Relaxed structures from a DFT study of the reaction O-Sn(NMe2)3* + H → O-Sn(NMe2)2* + HNMe2 (ligand's removal by a hydrogen atom; following O-H* + Sn(NMe2)4 → O-Sn(NMe2)3* + HNMe2; the grafted Sn is bonded to one O of the surface) on α-cristobalite SiO2(101) with 4.9 single silanols per nm²

They can include metastable forms and reference structures, such as a clean host or a free molecule. Learned potentials proposed many of the starting structures, and made any amorphous part.

A slab (C6H34N3O64Si32Sn, net moment 1 μB), relaxed in r2SCAN+rVV10 with the first 40 atoms held:
140
Lattice="12.8567 0 0 -2.0524 12.6918 0 0 0 25" pbc="T T F"
H 7.08 2.814 6
H 3.353 5.987 6
H -0.375 9.16 6
H 8.755 12.333 6
H 1.73 0.184 6.474
H 10.859 3.357 6.474
H 7.132 6.53 6.474
H 3.405 9.703 6.474
O 5.86 1.102 7.332
O 2.133 4.275 7.332
O 11.262 7.448 7.332
O 7.535 10.621 7.332
Si 6.589 2.542 7.355
Si 2.862 5.715 7.355
Si -0.866 8.888 7.355
Si 8.264 12.061 7.355
Si 2.254 0.295 7.843
O 9.267 0.518 7.774
Si 11.383 3.467 7.843
O 5.539 3.691 7.774
Si 7.656 6.64 7.843
O 1.812 6.864 7.774
Si 3.929 9.813 7.843
O 10.941 10.037 7.774
O 0 2.816 7.898
O 9.129 5.989 7.898
O 5.402 9.162 7.898
O 1.675 12.335 7.898
Si 5.232 0.017 8.345
O 2.383 1.84 8.29
Si 1.505 3.19 8.345
O 11.512 5.013 8.29
Si 10.634 6.363 8.345
O 7.785 8.186 8.29
Si 6.907 9.536 8.345
O 4.058 11.358 8.29
O 7.806 2.577 8.414
O 4.078 5.75 8.414
O 0.351 8.923 8.414
O 9.481 12.096 8.414
Si 1.653 8.067 8.845
Si 9.109 1.72 8.858
O 10.405 2.681 8.863
Si 5.375 4.89 8.861
O 6.678 5.847 8.862
O 2.953 9.024 8.863
Si 10.783 11.237 8.857
O -0.775 12.195 8.862
O 5.209 0.653 9.828
O 1.492 3.888 9.784
O 10.641 6.999 9.829
O 6.927 10.183 9.822
O 1.475 7.485 10.34
O 8.964 1.154 10.371
O 5.179 4.331 10.365
O 10.622 10.654 10.358
O 0.042 2.253 11.238
Si 0.811 3.682 11.223
O 5.402 8.571 11.235
Si 6.221 9.968 11.246
Si 4.506 0.529 11.279
O 9.088 5.412 11.251
Si 9.927 6.799 11.254
O 1.648 11.817 11.348
O -0.244 4.881 11.507
O 8.941 8.047 11.549
O 3.558 1.79 11.565
O 5.214 11.196 11.55
Si 9.393 1.414 11.917
Si 5.579 4.562 11.921
Si 1.885 7.764 11.877
Si 11.051 10.924 11.901
O 7.054 3.971 12.222
O 5.719 6.147 12.244
O 3.348 7.172 12.231
O 1.999 9.336 12.202
O -1.716 12.498 12.208
O 10.867 0.881 12.279
O 9.43 2.989 12.261
O 1.982 3.807 12.307
O -0.353 10.326 12.263
O 5.724 0.519 12.369
Si 12.447 1.222 12.417
Si 8.601 4.364 12.395
O 11.054 6.801 12.419
Si 4.908 7.528 12.38
O 7.36 9.988 12.399
Si 1.208 10.729 12.472
Si -0.447 5.955 12.7
Si 8.707 9.143 12.719
Si 4.977 12.328 12.676
O 8.315 0.602 12.834
Si 3.209 2.838 12.796
O 0.793 6.992 12.794
O 9.956 10.159 12.834
O 4.525 3.827 12.889
O -0.021 1.88 13.847
O 5.209 8.222 13.837
O 8.872 5.048 13.857
O 1.537 11.293 13.931
H 0.96 1.923 14.03
O 2.745 2.111 14.108
O -0.721 5.187 14.113
H 6.144 8.211 14.094
O 8.373 8.374 14.123
H 4.939 10.617 14.132
O 4.632 11.537 14.098
H -0.332 4.308 14.218
H 9.792 5.008 14.153
H 8.705 7.473 14.214
H 5.951 1.596 14.454
H 1.179 8.758 14.661
H 3.673 1.336 14.943
H 2.378 7.466 14.858
C 1.903 8.326 15.345
H -0.489 11.014 15.317
C 5.648 1.659 15.496
Sn 2.568 11.431 15.618
N 4.373 0.949 15.688
H 5.524 2.715 15.745
N 2.895 9.287 15.725
H 6.427 1.231 16.133
H 1.368 7.93 16.225
H 4.337 7.915 16.314
H -0.52 9.534 16.304
C -0.363 10.625 16.326
C 3.801 8.783 16.717
H 3.865 11.64 16.751
N 0.933 10.972 16.85
C 3.796 1.302 16.994
H 4.527 9.544 17.007
H -1.151 11.044 16.967
H 2.806 0.863 17.089
H 3.716 2.389 17.071
H 3.264 8.447 17.619
H 4.431 0.936 17.808
H 1.052 9.389 18.247
C 1.16 10.486 18.182
H 2.16 10.752 18.531
H 0.429 10.914 18.881

A slab (C4H27N2O64Si32Sn, net moment 1 μB), relaxed in r2SCAN+rVV10 with the first 40 atoms held:
130
Lattice="12.8567 0 0 -2.0524 12.6918 0 0 0 25" pbc="T T F"
H 7.08 2.814 6
H 3.353 5.987 6
H -0.375 9.16 6
H 8.755 12.333 6
H 1.73 0.184 6.474
H 10.859 3.357 6.474
H 7.132 6.53 6.474
H 3.405 9.703 6.474
O 5.86 1.102 7.332
O 2.133 4.275 7.332
O 11.262 7.448 7.332
O 7.535 10.621 7.332
Si 6.589 2.542 7.355
Si 2.862 5.715 7.355
Si -0.866 8.888 7.355
Si 8.264 12.061 7.355
Si 2.254 0.295 7.843
O 9.267 0.518 7.774
Si 11.383 3.467 7.843
O 5.539 3.691 7.774
Si 7.656 6.64 7.843
O 1.812 6.864 7.774
Si 3.929 9.813 7.843
O 10.941 10.037 7.774
O 0 2.816 7.898
O 9.129 5.989 7.898
O 5.402 9.162 7.898
O 1.675 12.335 7.898
Si 5.232 0.017 8.345
O 2.383 1.84 8.29
Si 1.505 3.19 8.345
O 11.512 5.013 8.29
Si 10.634 6.363 8.345
O 7.785 8.186 8.29
Si 6.907 9.536 8.345
O 4.058 11.358 8.29
O 7.806 2.577 8.414
O 4.078 5.75 8.414
O 0.351 8.923 8.414
O 9.481 12.096 8.414
Si 10.777 11.238 8.847
Si 9.108 1.72 8.854
O 10.407 2.679 8.863
Si 5.377 4.891 8.858
O 6.681 5.845 8.864
Si 1.65 8.067 8.855
O 2.956 9.018 8.863
O -0.776 12.19 8.865
O 5.236 0.656 9.831
O 1.516 3.845 9.812
O 10.664 7 9.825
O 6.951 10.166 9.826
O 10.536 10.652 10.332
O 8.947 1.151 10.36
O 5.184 4.335 10.366
O 1.455 7.513 10.362
O 0.1 2.153 11.243
O 9.201 5.325 11.225
O 5.487 8.487 11.225
O 1.745 11.673 11.224
Si 4.578 0.398 11.286
Si 0.862 3.585 11.256
Si 9.985 6.742 11.258
Si 6.272 9.904 11.257
O -0.176 4.779 11.594
O 8.958 7.943 11.591
O 5.25 11.11 11.576
O 3.579 1.608 11.666
Si 9.409 1.357 11.901
Si 5.643 4.525 11.91
Si 1.915 7.722 11.902
Si 11.053 10.841 11.852
O -0.337 10.206 12.025
O 3.39 7.113 12.143
O 10.886 0.775 12.186
O 7.125 3.933 12.151
O -1.677 12.401 12.247
O 9.494 2.922 12.294
O 5.752 6.09 12.312
O 2.026 9.275 12.322
O 5.767 0.391 12.392
Si 12.45 1.114 12.389
O 2.036 3.639 12.356
Si 8.672 4.305 12.376
O 11.132 6.76 12.4
Si 4.936 7.479 12.376
O 7.42 9.923 12.4
Si 1.183 10.664 12.375
Si -0.394 5.902 12.741
Si 8.746 9.061 12.743
Si 5.042 12.227 12.728
O 8.351 0.551 12.825
Si 3.317 2.746 12.799
O 0.867 6.908 12.836
O 10.015 10.06 12.829
O 4.615 3.725 12.866
O -0.113 1.776 13.849
O 8.905 5.021 13.829
O 5.155 8.213 13.824
O 1.304 11.405 13.78
H 0.828 1.81 14.102
O 2.867 2.128 14.212
H 9.815 4.981 14.155
O -0.732 5.177 14.164
H 8.7 7.398 14.234
H 6.059 8.177 14.167
O 8.434 8.323 14.165
H 4.947 10.522 14.167
O 4.812 11.479 14.162
H -0.349 4.304 14.31
H -0.934 11.084 14.684
H 3.419 1.484 14.795
H 6.024 1.064 14.873
H -1.076 9.564 15.594
Sn 2.07 11.298 15.628
C -1.01 10.658 15.681
C 5.563 1.338 15.818
H 5.459 2.429 15.837
N 4.235 0.735 15.933
H 10.911 10.995 16.145
N 0.107 11.087 16.487
H 6.238 1.05 16.633
H 2.568 0.816 17.211
C 3.592 1.188 17.166
H 3.568 2.284 17.173
C -0.002 10.691 17.869
H -0.107 9.604 17.986
H 4.124 0.869 18.073
H -0.896 11.148 18.313
H 0.872 11.015 18.436

A slab (C4H27N2O64Si32Sn, net moment 1 μB), relaxed in r2SCAN+rVV10 with the first 40 atoms held:
130
Lattice="12.8567 0 0 -2.0524 12.6918 0 0 0 25" pbc="T T F"
H 7.08 2.814 6
H 3.353 5.987 6
H -0.375 9.16 6
H 8.755 12.333 6
H 1.73 0.184 6.474
H 10.859 3.357 6.474
H 7.132 6.53 6.474
H 3.405 9.703 6.474
O 5.86 1.102 7.332
O 2.133 4.275 7.332
O 11.262 7.448 7.332
O 7.535 10.621 7.332
Si 6.589 2.542 7.355
Si 2.862 5.715 7.355
Si -0.866 8.888 7.355
Si 8.264 12.061 7.355
Si 2.254 0.295 7.843
O 9.267 0.518 7.774
Si 11.383 3.467 7.843
O 5.539 3.691 7.774
Si 7.656 6.64 7.843
O 1.812 6.864 7.774
Si 3.929 9.813 7.843
O 10.941 10.037 7.774
O 0 2.816 7.898
O 9.129 5.989 7.898
O 5.402 9.162 7.898
O 1.675 12.335 7.898
Si 5.232 0.017 8.345
O 2.383 1.84 8.29
Si 1.505 3.19 8.345
O 11.512 5.013 8.29
Si 10.634 6.363 8.345
O 7.785 8.186 8.29
Si 6.907 9.536 8.345
O 4.058 11.358 8.29
O 7.806 2.577 8.414
O 4.078 5.75 8.414
O 0.351 8.923 8.414
O 9.481 12.096 8.414
Si 10.776 11.238 8.848
Si 9.108 1.72 8.854
O 10.407 2.679 8.863
Si 5.377 4.891 8.858
O 6.681 5.846 8.864
Si 1.65 8.066 8.854
O 2.955 9.018 8.863
O -0.775 12.189 8.865
O 5.239 0.652 9.833
O 1.518 3.846 9.812
O 10.664 7.001 9.825
O 6.948 10.167 9.826
O 10.533 10.655 10.333
O 8.947 1.151 10.359
O 5.185 4.335 10.366
O 1.456 7.506 10.359
O 0.101 2.155 11.239
O 9.196 5.331 11.225
O 5.482 8.494 11.228
O 1.743 11.678 11.236
Si 4.579 0.402 11.288
Si 0.863 3.586 11.255
Si 9.984 6.747 11.258
Si 6.271 9.91 11.259
O -0.176 4.78 11.593
O 8.961 7.95 11.591
O 5.252 11.118 11.579
O 3.582 1.615 11.659
Si 9.411 1.362 11.899
Si 5.645 4.528 11.909
Si 1.916 7.717 11.898
Si 11.052 10.846 11.852
O -0.34 10.201 12.018
O 3.391 7.109 12.144
O 10.887 0.777 12.182
O 7.126 3.933 12.152
O -1.673 12.405 12.244
O 9.499 2.927 12.287
O 5.756 6.093 12.307
O 2.027 9.271 12.31
O 5.764 0.397 12.399
Si 12.451 1.116 12.386
O 2.035 3.64 12.357
Si 8.672 4.308 12.375
O 11.132 6.761 12.4
Si 4.937 7.48 12.377
O 7.419 9.927 12.4
Si 1.179 10.656 12.374
Si -0.395 5.901 12.74
Si 8.746 9.067 12.744
Si 5.043 12.237 12.729
O 8.351 0.562 12.825
Si 3.319 2.749 12.796
O 0.867 6.908 12.835
O 10.015 10.066 12.832
O 4.614 3.731 12.865
O -0.115 1.786 13.843
O 8.906 5.021 13.829
O 5.156 8.209 13.827
O 1.288 11.37 13.793
H 0.824 1.809 14.102
O 2.874 2.121 14.206
H 9.817 4.981 14.154
O -0.731 5.175 14.163
H 8.704 7.404 14.235
H 6.059 8.17 14.169
O 8.434 8.328 14.165
H 4.971 10.538 14.177
O 4.814 11.491 14.165
H -0.358 4.297 14.302
H -0.698 10.218 14.736
H 3.407 1.448 14.77
H 6.053 0.995 15.057
Sn 2.098 11.25 15.618
C -0.79 10.056 15.807
N 4.168 0.677 15.947
C 5.486 1.313 15.929
H 5.356 2.4 15.871
H -0.726 8.979 16.016
H 11.066 10.384 16.12
N 0.206 10.817 16.523
H 6.079 1.094 16.827
H 2.412 0.702 17.104
C 3.417 1.123 17.119
H 3.336 2.216 17.092
C 0.161 10.593 17.948
H 3.901 0.857 18.069
H 0.26 9.532 18.211
H -0.807 10.931 18.34
H 0.951 11.15 18.456

A slab (C4H27N2O64Si32Sn, net moment 1 μB), relaxed in r2SCAN+rVV10 with the first 40 atoms held:
130
Lattice="12.8567 0 0 -2.0524 12.6918 0 0 0 25" pbc="T T F"
H 7.08 2.814 6
H 3.353 5.987 6
H -0.375 9.16 6
H 8.755 12.333 6
H 1.73 0.184 6.474
H 10.859 3.357 6.474
H 7.132 6.53 6.474
H 3.405 9.703 6.474
O 5.86 1.102 7.332
O 2.133 4.275 7.332
O 11.262 7.448 7.332
O 7.535 10.621 7.332
Si 6.589 2.542 7.355
Si 2.862 5.715 7.355
Si -0.866 8.888 7.355
Si 8.264 12.061 7.355
Si 2.254 0.295 7.843
O 9.267 0.518 7.774
Si 11.383 3.467 7.843
O 5.539 3.691 7.774
Si 7.656 6.64 7.843
O 1.812 6.864 7.774
Si 3.929 9.813 7.843
O 10.941 10.037 7.774
O 0 2.816 7.898
O 9.129 5.989 7.898
O 5.402 9.162 7.898
O 1.675 12.335 7.898
Si 5.232 0.017 8.345
O 2.383 1.84 8.29
Si 1.505 3.19 8.345
O 11.512 5.013 8.29
Si 10.634 6.363 8.345
O 7.785 8.186 8.29
Si 6.907 9.536 8.345
O 4.058 11.358 8.29
O 7.806 2.577 8.414
O 4.078 5.75 8.414
O 0.351 8.923 8.414
O 9.481 12.096 8.414
Si 10.776 11.238 8.849
Si 9.109 1.721 8.852
O 10.407 2.68 8.863
Si 5.376 4.889 8.854
O 6.679 5.846 8.864
Si 1.652 8.066 8.854
O 2.954 9.02 8.864
O -0.774 12.189 8.866
O 5.236 0.644 9.837
O 1.522 3.86 9.804
O 10.67 7.007 9.823
O 6.923 10.173 9.826
O 5.184 4.294 10.346
O 10.533 10.666 10.339
O 8.955 1.154 10.359
O 1.473 7.504 10.362
O 0.13 2.155 11.231
Si 0.874 3.595 11.247
O 9.191 5.35 11.218
Si 4.589 0.401 11.3
Si 9.989 6.759 11.256
O 5.468 8.527 11.263
Si 6.259 9.942 11.273
O 1.744 11.679 11.261
O -0.175 4.779 11.589
O 8.975 7.968 11.589
O 5.255 11.157 11.608
O 3.585 1.613 11.666
Si 9.431 1.38 11.892
Si 5.66 4.51 11.879
Si 1.928 7.711 11.903
Si 11.05 10.851 11.861
O -0.346 10.196 12.021
O 7.14 3.914 12.127
O 10.906 0.79 12.173
O 5.774 6.083 12.218
O 3.4 7.109 12.178
O 9.533 2.95 12.264
O 2.055 3.665 12.337
O 2.018 9.267 12.323
O -1.66 12.41 12.258
O 5.765 0.4 12.415
Si 12.468 1.126 12.381
Si 8.679 4.313 12.36
O 11.138 6.761 12.398
Si 4.959 7.463 12.379
O 7.431 9.951 12.388
Si 1.168 10.65 12.38
Si -0.392 5.898 12.739
Si 8.744 9.083 12.742
O 8.372 0.604 12.831
Si 3.33 2.765 12.784
O 0.873 6.903 12.837
O 10.017 10.077 12.843
Si 5.067 12.277 12.768
O 4.633 3.734 12.858
O -0.098 1.812 13.834
O 8.896 5.02 13.82
O 1.307 11.369 13.8
O 5.209 8.084 13.863
H 0.846 1.876 14.07
H 6.131 8.255 14.104
O 2.855 2.165 14.198
H 9.803 4.982 14.154
O -0.719 5.166 14.16
H 8.678 7.415 14.231
O 8.405 8.337 14.153
O 4.975 11.599 14.239
H -0.383 4.268 14.27
H 4.265 10.967 14.419
H 3.334 1.49 14.8
H 1.915 8.588 14.883
H 3.568 8.195 15.377
H 5.873 0.43 15.457
C 2.636 8.67 15.697
Sn 1.21 11.347 15.783
H 5.409 2.073 15.923
N 2.898 10.067 16.008
N 3.864 0.666 16.07
C 5.282 1.009 16.164
H 2.252 8.123 16.567
H 4.747 9.775 16.905
H 2.039 1.107 17.039
H 3.207 2.431 16.992
C 3.102 1.348 17.118
H 5.686 0.855 17.174
C 3.773 10.215 17.153
H 3.928 11.267 17.389
H 3.398 9.69 18.041
H 3.443 1.092 18.129
